Relaxed crystal structures

Cu8As (Cmcm), relaxed in r2SCAN:
{"group": "Cmcm", "cell": {"a": 7.674, "b": 13.48, "c": 4.183}, "sites": [["As", "4c", 0, 0.7794, 0.25], ["Cu", "4c", 0, 0.1086, 0.25], ["Cu", "4c", 0, 0.4462, 0.25], ["Cu", "8g", 0.3333, 0.1084, 0.25], ["Cu", "8g", 0.3308, 0.4478, 0.25], ["Cu", "8g", 0.3331, 0.7816, 0.25]]}

Cu3As (I-43d), relaxed in PBEsol:
{"group": "I-43d", "cell": {"a": 9.502}, "sites": [["Cu", "48e", 0.0292, 0.1182, 0.6864], ["As", "16c", 0.0316, 0.0316, 0.0316]]}
